Relaxed point defects in ErScCu2Te4 (P3m1)

Each is one defect in a periodic cell, named by the atoms that it adds and removes. Nearby atoms may have rearranged, and its site needn't be the most stable one. Unless it was free, the lattice is the bulk crystal's, which may come from another functional.

Sc in place of one Te atom (Cu14Er7Sc8Te27, charge +2, atomic moments summing to 0.7 μB), loosely relaxed in r2SCAN+rVV10:
56
Lattice="-8.4886 -7.3514 0 -10.6108 3.6757 0 0 0 -13.5311" pbc="T T T"
Er -14.858 -3.697 -13.497
Er -10.647 -3.713 -13.504
Er -6.395 -3.697 -13.508
Er -12.763 -0.011 -13.481
Er -4.262 -0.021 -13.515
Er -0.027 -0.021 -13.488
Te -12.734 -4.955 -11.597
Te -8.528 -4.932 -11.621
Te -14.939 -1.259 -11.62
Te -10.625 -1.282 -11.637
Te -6.419 -1.258 -11.644
Te -2.152 -1.196 -11.599
Te -8.523 2.419 -11.625
Cu -12.784 -2.475 -10.967
Cu -4.274 -2.465 -10.95
Cu -10.66 1.19 -10.968
Cu -6.397 1.197 -10.908
Cu -17.05 -2.486 -10.842
Cu -8.516 -2.501 -10.846
Cu -10.591 -6.115 -10.694
Te -12.936 -2.357 -8.38
Te -4.155 -2.344 -8.371
Te -10.635 1.054 -8.386
Te -6.378 1.209 -8.326
Te -8.525 -2.526 -8.238
Te -17.054 -2.431 -8.212
Te -10.498 -6.052 -8.113
Sc -10.939 -3.475 -6.796
Sc -6.169 -3.529 -6.799
Sc -8.504 0.014 -6.757
Sc -10.631 3.328 -6.766
Sc -14.835 -3.748 -6.707
Sc -12.785 0.026 -6.674
Sc -4.282 0.011 -6.711
Cu -8.569 -4.9 -6.45
Cu -17.29 -2.356 -5.401
Cu -8.581 -2.797 -5.216
Te -12.663 -4.963 -4.964
Te -2.159 -1.179 -4.965
Te -10.687 -1.264 -4.917
Te -6.457 -1.267 -4.932
Te -14.981 -1.245 -4.917
Te -8.509 2.432 -4.923
Cu -12.855 -2.516 -4.258
Cu -4.263 -2.444 -4.264
Cu -10.674 1.219 -4.258
Cu -6.339 1.233 -4.27
Sc -8.51 -4.986 -3.409
Te -10.605 -6.144 -1.802
Te -17.012 -2.467 -1.79
Te -8.521 -2.52 -1.821
Te -12.766 -2.459 -1.655
Te -4.261 -2.46 -1.662
Te -10.638 1.21 -1.661
Te -6.376 1.214 -1.671
Er -8.516 -0.021 -0.012

Sc in place of one Te atom (Cu14Er7Sc8Te27, charge +4, atomic moments summing to 0.6 μB), loosely relaxed in r2SCAN+rVV10:
56
Lattice="-8.4886 -7.3514 0 -10.6108 3.6757 0 0 0 -13.5311" pbc="T T T"
Er -10.603 -3.676 -13.529
Er -12.791 0.048 -13.513
Er -4.238 0.029 -13.513
Er -6.415 -3.506 -13.421
Er -0.158 -0.041 -13.396
Er -14.825 -3.702 -13.34
Te -8.516 -4.89 -11.656
Te -14.931 -1.204 -11.668
Te -10.684 -1.217 -11.674
Te -8.559 2.465 -11.664
Te -12.753 -4.893 -11.612
Te -6.425 -1.164 -11.63
Te -2.2 -1.23 -11.568
Cu -17.026 -2.442 -10.985
Cu -8.546 -2.425 -10.977
Cu -10.625 -6.119 -10.918
Cu -12.807 -2.427 -10.937
Cu -4.357 -2.448 -10.888
Cu -10.665 1.227 -10.906
Cu -6.422 1.302 -10.927
Te -10.723 -6.031 -8.364
Te -12.662 -2.362 -8.378
Te -8.551 -2.373 -8.41
Te -6.387 1.228 -8.369
Te -4.243 -2.485 -8.34
Te -17.012 -2.419 -8.347
Te -10.578 1.278 -8.341
Sc -14.74 -3.65 -6.993
Sc -6.486 -3.558 -6.898
Sc -0.192 0.064 -6.875
Sc -10.565 -3.611 -6.771
Sc -4.294 -0.053 -6.819
Sc -8.479 0.018 -6.798
Sc -12.669 0.056 -6.797
Cu -16.951 -2.467 -5.643
Te -12.804 -4.883 -5.019
Te -8.511 -4.925 -4.979
Te -6.406 -1.255 -5.025
Te -10.591 -1.198 -5.01
Te -2.184 -1.211 -5.036
Te -14.891 -1.195 -4.913
Te -8.558 2.449 -4.919
Cu -10.658 -6.124 -4.264
Cu -8.51 -2.483 -4.262
Cu -12.674 -2.397 -4.315
Cu -6.407 1.148 -4.284
Cu -4.276 -2.384 -4.215
Cu -10.727 1.226 -4.223
Sc -15.017 -3.589 -3.228
Te -10.58 -6.117 -1.692
Te -8.498 -2.458 -1.691
Te -12.781 -2.415 -1.685
Te -4.322 -2.434 -1.663
Te -10.653 1.315 -1.677
Te -6.4 1.25 -1.677
Er -8.603 0.016 -0.003

Sc in place of one Cu atom (Cu13Er7Sc8Te28, charge +1, atomic moments summing to 0.7 μB), loosely relaxed in r2SCAN+rVV10:
56
Lattice="-8.4886 -7.3514 0 -10.6108 3.6757 0 0 0 -13.5311" pbc="T T T"
Er -14.78 -3.711 -13.492
Er -6.365 -3.585 -13.485
Er -0.068 -0.035 -13.49
Te -12.709 -4.929 -11.663
Te -8.497 -4.913 -11.682
Te -2.166 -1.258 -11.673
Te -14.87 -1.237 -11.689
Te -10.626 -1.234 -11.72
Te -6.384 -1.189 -11.66
Te -8.503 2.445 -11.687
Cu -10.591 -6.16 -10.958
Cu -12.742 -2.459 -11.015
Cu -8.503 -2.452 -11.017
Cu -4.296 -2.47 -10.969
Cu -10.628 1.219 -11.006
Cu -6.374 1.265 -10.961
Cu -16.99 -2.455 -10.946
Te -10.626 -6.105 -8.403
Te -8.519 -2.472 -8.447
Te -16.946 -2.423 -8.388
Te -12.713 -2.386 -8.442
Te -4.185 -2.42 -8.41
Te -10.547 1.234 -8.437
Te -6.358 1.202 -8.402
Sc -14.768 -3.7 -6.954
Sc -6.353 -3.577 -6.963
Sc -8.501 -7.339 -6.856
Sc -10.675 -3.652 -6.867
Sc -8.478 -0.078 -6.867
Sc -12.626 0.069 -6.887
Sc -4.232 0.012 -6.838
Te -8.461 2.291 -5.164
Te -12.753 -4.918 -5.086
Te -8.602 -4.812 -5.147
Te -6.356 -1.285 -5.095
Te -14.786 -1.204 -5.149
Te -10.643 -1.219 -5.074
Te -2.128 -1.217 -5.083
Cu -10.657 -6.138 -4.286
Sc -17.043 -2.502 -4.258
Cu -12.71 -2.497 -4.28
Cu -8.517 -2.37 -4.284
Cu -4.22 -2.43 -4.282
Cu -6.323 1.137 -4.289
Cu -10.668 1.207 -4.288
Te -10.586 -6.121 -1.73
Te -12.729 -2.455 -1.723
Te -4.257 -2.451 -1.724
Te -8.463 -2.44 -1.728
Te -10.602 1.253 -1.734
Te -6.363 1.251 -1.736
Te -16.973 -2.434 -1.529
Er -12.735 -0.004 -0.055
Er -8.493 0.023 -0.053
Er -4.237 0.011 -0.058
Er -10.587 -3.669 -0.049

One Cu vacancy (Cu27Er14Sc14Te56, charge -1), relaxed in r2SCAN+rVV10:
111
Lattice="0 -14.7028 0 -14.8551 3.6757 0 -6.3665 -3.6757 -13.5311" pbc="T T T"
Te -10.609 -15.948 -11.715
Te -6.369 -15.917 -11.706
Te -16.969 -12.25 -11.7
Te -12.727 -12.273 -11.701
Te -8.496 -12.255 -11.704
Te -19.103 -8.561 -11.692
Te -14.838 -8.586 -11.716
Te -10.609 -8.589 -11.69
Te -6.382 -8.56 -11.714
Te -16.979 -4.912 -11.706
Te -12.734 -4.914 -11.694
Te -8.49 -4.896 -11.699
Te -19.101 -1.224 -11.703
Te -14.857 -1.242 -11.703
Cu -19.106 -13.465 -10.982
Cu -14.855 -13.5 -10.964
Cu -10.597 -13.499 -10.95
Cu -6.375 -13.462 -10.958
Cu -16.977 -9.79 -10.974
Cu -12.726 -9.827 -10.951
Cu -8.478 -9.808 -10.956
Cu -14.861 -6.148 -10.964
Cu -10.598 -6.137 -10.96
Cu -6.372 -6.112 -10.959
Cu -16.986 -2.467 -10.969
Cu -12.728 -2.466 -10.963
Cu -8.476 -2.448 -10.961
Cu -19.122 -6.096 -10.95
Te -14.837 -13.479 -8.396
Te -10.577 -13.499 -8.378
Te -6.358 -13.466 -8.391
Te -16.969 -9.793 -8.4
Te -12.751 -9.826 -8.379
Te -8.481 -9.806 -8.386
Te -4.24 -9.762 -8.38
Te -14.856 -6.127 -8.393
Te -10.609 -6.13 -8.39
Te -6.364 -6.131 -8.391
Te -16.968 -2.45 -8.399
Te -12.72 -2.45 -8.392
Te -8.485 -2.447 -8.391
Te -4.238 -2.449 -8.415
Sc -8.426 -14.729 -6.78
Sc -4.237 -14.699 -6.843
Sc -14.905 -11.055 -6.788
Sc -10.617 -11.045 -6.843
Sc -6.346 -11.018 -6.835
Sc -12.739 -7.372 -6.845
Sc -8.487 -7.35 -6.836
Sc -16.992 -7.341 -6.844
Sc -4.237 -7.283 -6.781
Sc -14.85 -3.668 -6.841
Sc -10.602 -3.679 -6.833
Sc -6.365 -3.678 -6.844
Sc -16.969 0.004 -6.846
Sc -12.717 0 -6.837
Te -17.046 -12.291 -5.09
Te -12.746 -12.257 -5.07
Te -4.243 -12.254 -5.07
Te -8.482 -12.248 -5.074
Te -14.866 -8.562 -5.08
Te -10.625 -8.578 -5.084
Te -6.372 -8.564 -5.075
Te -16.979 -4.895 -5.076
Te -12.747 -4.899 -5.087
Te -8.499 -4.899 -5.077
Te -4.249 -4.818 -5.086
Te -6.298 -1.276 -5.084
Te -14.865 -1.233 -5.077
Te -10.613 -1.228 -5.072
Cu -6.369 -13.534 -4.353
Cu -2.11 -13.521 -4.351
Cu -10.617 -13.468 -4.332
Cu -12.752 -9.797 -4.326
Cu -8.497 -9.788 -4.338
Cu -4.254 -9.797 -4.327
Cu -14.868 -6.115 -4.297
Cu -10.627 -6.119 -4.337
Cu -6.347 -6.096 -4.345
Cu -2.172 -6.113 -4.334
Cu -12.743 -2.445 -4.318
Cu -8.468 -2.426 -4.34
Cu -14.9 1.229 -4.347
Te -6.371 -13.478 -1.764
Te -2.109 -13.472 -1.762
Te -8.484 -9.803 -1.752
Te -10.606 -6.127 -1.751
Te -6.363 -6.137 -1.759
Te -2.119 -6.133 -1.753
Te -8.491 -2.452 -1.756
Te -4.243 -2.453 -1.804
Te -14.845 1.233 -1.759
Te -12.727 -9.789 -1.745
Te -4.243 -9.803 -1.748
Te -14.85 -6.119 -1.729
Te -12.731 -2.453 -1.74
Te -10.607 1.225 -1.748
Er -14.858 -11.026 -0.056
Er -10.607 -11.026 -0.052
Er -6.364 -11.04 -0.057
Er -2.127 -11.034 -0.054
Er -8.476 -7.354 -0.056
Er -4.244 -7.346 -0.054
Er -10.6 -3.679 -0.052
Er -6.318 -3.655 -0.088
Er -2.164 -3.647 -0.087
Er -4.243 -0.051 -0.093
Er -12.737 0.003 -0.054
Er -8.48 -0.01 -0.057
Er -12.725 -7.343 -0.04
Er -14.86 -3.664 -0.043
